Relaxed structures from a DFT study of HBr adsorbed on Si0.5Ge0.5(100)-(2×1), with one H on each dimer atom

They can include metastable forms and reference structures, such as a clean host or a free molecule. Learned potentials proposed many of the starting structures, and made any amorphous part.

A slab (BrGe28H25Si28), relaxed in r2SCAN+rVV10 with the first 32 atoms held:
82
Lattice="11.0667 0 0 0 11.0667 0 0 0 28" pbc="T T F"
H 3.598 0.842 5.015
H 9.121 0.841 5.006
H 4.704 1.916 5.021
H 10.257 1.954 5.036
H 0.807 3.582 5.037
H 6.372 3.599 5.017
H 1.93 4.685 5.029
H 7.483 4.721 5.046
H 9.133 6.326 5.044
H 3.584 6.371 5
H 4.724 7.489 5.036
H 10.237 7.505 5.044
H 0.831 9.102 5.049
H 6.342 9.119 5.042
H 1.928 10.234 5.017
H 7.467 10.225 5.018
Ge 2.767 0 5.959
Ge 8.3 0 5.959
Si 0 2.767 5.959
Ge 5.533 2.767 5.959
Ge 2.767 5.533 5.959
Si 8.3 5.533 5.959
Si 0 8.3 5.959
Si 5.533 8.3 5.959
Si 1.383 1.383 7.343
Ge 6.917 1.383 7.343
Si 4.15 4.15 7.343
Ge 9.683 4.15 7.343
Si 1.383 6.917 7.343
Si 6.917 6.917 7.343
Ge 4.15 9.683 7.343
Ge 9.683 9.683 7.343
Si 2.726 2.806 8.674
Si 0.049 5.514 8.703
Ge 5.534 5.533 8.721
Ge 2.752 8.279 8.742
Si 8.259 8.304 8.689
Si 5.552 11.046 8.714
Ge 11.062 0.045 8.76
Ge 8.332 2.739 8.787
Ge 4.121 1.384 9.983
Ge 9.667 6.904 9.988
Si 1.367 4.127 10.132
Si 6.933 4.161 10.059
Si 1.392 9.701 10.056
Si 9.711 1.394 10.232
Ge 4.165 6.922 10.219
Ge 6.911 9.669 10.172
Si 2.769 11.056 11.348
Ge 5.538 2.772 11.367
Si 8.279 5.545 11.352
Ge 11.046 8.332 11.371
Si 0.037 2.758 11.573
Ge 2.728 5.494 11.607
Si 5.541 8.309 11.638
Ge 8.344 11.056 11.652
Si 1.458 1.283 12.812
Ge 9.641 4.241 12.84
Si 6.994 6.843 12.84
Si 4.083 9.778 12.83
Ge 6.821 1.429 12.947
Ge 4.219 4.077 12.939
Ge 1.289 6.986 12.921
Si 9.783 9.61 12.94
Si 4.974 0.46 14.117
Ge 3.247 2.184 14.137
Ge 7.766 3.346 14.131
Si 6.05 5.091 14.103
Si 10.532 6.045 14.13
Ge 8.804 7.769 14.129
Ge 2.276 8.871 14.116
Si 0.529 10.59 14.078
H 5.292 0.044 15.512
H 5.719 5.492 15.502
H 10.872 5.637 15.524
H 0.232 11.011 15.475
H 2.814 2.529 15.57
H 8.177 3.044 15.597
H 8.373 8.095 15.565
H 2.68 8.527 15.559
H 8.237 1.367 16.149
Br 8.305 11.055 16.54

A slab (BrGe28H25Si28), relaxed in r2SCAN+rVV10 with the first 32 atoms held:
82
Lattice="11.0667 0 0 0 11.0667 0 0 0 28" pbc="T T F"
H 3.598 0.842 5.015
H 9.121 0.841 5.006
H 4.704 1.916 5.021
H 10.257 1.954 5.036
H 0.807 3.582 5.037
H 6.372 3.599 5.017
H 1.93 4.685 5.029
H 7.483 4.721 5.046
H 9.133 6.326 5.044
H 3.584 6.371 5
H 4.724 7.489 5.036
H 10.237 7.505 5.044
H 0.831 9.102 5.049
H 6.342 9.119 5.042
H 1.928 10.234 5.017
H 7.467 10.225 5.018
Ge 2.767 0 5.959
Ge 8.3 0 5.959
Si 0 2.767 5.959
Ge 5.533 2.767 5.959
Ge 2.767 5.533 5.959
Si 8.3 5.533 5.959
Si 0 8.3 5.959
Si 5.533 8.3 5.959
Si 1.383 1.383 7.343
Ge 6.917 1.383 7.343
Si 4.15 4.15 7.343
Ge 9.683 4.15 7.343
Si 1.383 6.917 7.343
Si 6.917 6.917 7.343
Ge 4.15 9.683 7.343
Ge 9.683 9.683 7.343
Si 2.724 2.809 8.675
Si 0.051 5.513 8.703
Ge 5.532 5.533 8.721
Ge 2.753 8.277 8.742
Si 8.259 8.302 8.688
Si 5.549 11.047 8.714
Ge 11.065 0.044 8.76
Ge 8.332 2.74 8.787
Ge 4.118 1.386 9.983
Ge 9.668 6.901 9.987
Si 1.37 4.131 10.138
Si 6.931 4.163 10.059
Si 1.394 9.698 10.056
Si 9.717 1.399 10.228
Ge 4.159 6.915 10.223
Ge 6.905 9.666 10.167
Si 2.768 11.057 11.35
Ge 5.533 2.777 11.367
Si 8.281 5.543 11.352
Ge 11.059 8.318 11.37
Si 0.04 2.767 11.578
Ge 2.726 5.494 11.629
Si 5.532 8.305 11.635
Ge 8.342 11.057 11.63
Si 1.461 1.288 12.816
Ge 9.636 4.242 12.846
Si 6.991 6.845 12.835
Si 4.078 9.774 12.829
Ge 6.829 1.432 12.925
Si 9.781 9.61 12.907
Ge 4.218 4.068 12.959
Ge 1.288 6.989 12.952
Si 4.999 0.447 14.103
Si 6.084 5.064 14.087
Si 10.512 6.055 14.14
Ge 8.793 7.789 14.116
Ge 2.264 8.893 14.129
Si 0.506 10.6 14.066
Ge 3.261 2.159 14.15
Ge 7.79 3.311 14.151
H 5.354 0.029 15.491
H 5.774 5.482 15.497
H 10.807 5.652 15.544
H 8.36 8.159 15.543
H 0.16 11.016 15.457
H 2.834 2.473 15.589
H 8.187 2.984 15.6
H 2.671 8.588 15.576
H 4.069 5.492 16.143
Br 2.692 5.518 16.532

A slab (BrGe28H25Si28), relaxed in r2SCAN+rVV10 with the first 32 atoms held:
82
Lattice="11.0667 0 0 0 11.0667 0 0 0 28" pbc="T T F"
H 3.598 0.842 5.015
H 9.121 0.841 5.006
H 4.704 1.916 5.021
H 10.257 1.954 5.036
H 0.807 3.582 5.037
H 6.372 3.599 5.017
H 1.93 4.685 5.029
H 7.483 4.721 5.046
H 9.133 6.326 5.044
H 3.584 6.371 5
H 4.724 7.489 5.036
H 10.237 7.505 5.044
H 0.831 9.102 5.049
H 6.342 9.119 5.042
H 1.928 10.234 5.017
H 7.467 10.225 5.018
Ge 2.767 0 5.959
Ge 8.3 0 5.959
Si 0 2.767 5.959
Ge 5.533 2.767 5.959
Ge 2.767 5.533 5.959
Si 8.3 5.533 5.959
Si 0 8.3 5.959
Si 5.533 8.3 5.959
Si 1.383 1.383 7.343
Ge 6.917 1.383 7.343
Si 4.15 4.15 7.343
Ge 9.683 4.15 7.343
Si 1.383 6.917 7.343
Si 6.917 6.917 7.343
Ge 4.15 9.683 7.343
Ge 9.683 9.683 7.343
Si 2.725 2.808 8.675
Si 0.051 5.513 8.703
Ge 5.531 5.534 8.721
Ge 2.753 8.277 8.742
Si 8.259 8.303 8.688
Si 5.55 11.047 8.715
Ge 11.065 0.044 8.76
Ge 8.332 2.741 8.786
Ge 4.119 1.386 9.985
Ge 9.669 6.901 9.986
Si 1.371 4.131 10.137
Si 6.932 4.163 10.057
Si 1.394 9.698 10.057
Si 9.716 1.399 10.226
Ge 4.159 6.917 10.223
Ge 6.905 9.665 10.168
Si 8.28 5.544 11.35
Ge 5.534 2.777 11.367
Ge 11.059 8.318 11.37
Si 2.769 11.055 11.352
Si 0.036 2.769 11.574
Ge 2.726 5.496 11.628
Si 5.535 8.303 11.639
Ge 8.342 11.057 11.63
Si 1.451 1.285 12.812
Ge 9.633 4.242 12.842
Si 6.989 6.837 12.836
Si 4.078 9.771 12.835
Ge 6.835 1.437 12.926
Si 9.779 9.608 12.908
Ge 4.235 4.086 12.957
Ge 1.284 6.984 12.952
Si 5.007 0.445 14.104
Ge 3.269 2.162 14.118
Si 6.085 5.074 14.117
Si 10.506 6.052 14.139
Ge 8.79 7.787 14.114
Ge 2.262 8.886 14.13
Si 0.504 10.596 14.069
Ge 7.788 3.319 14.152
H 5.345 0.043 15.5
H 5.774 5.486 15.514
H 10.802 5.644 15.54
H 8.359 8.159 15.541
H 0.16 11.016 15.459
H 2.835 2.474 15.573
H 8.201 2.975 15.592
H 2.665 8.581 15.581
H 2.8 4.189 16.15
Br 2.763 5.568 16.537
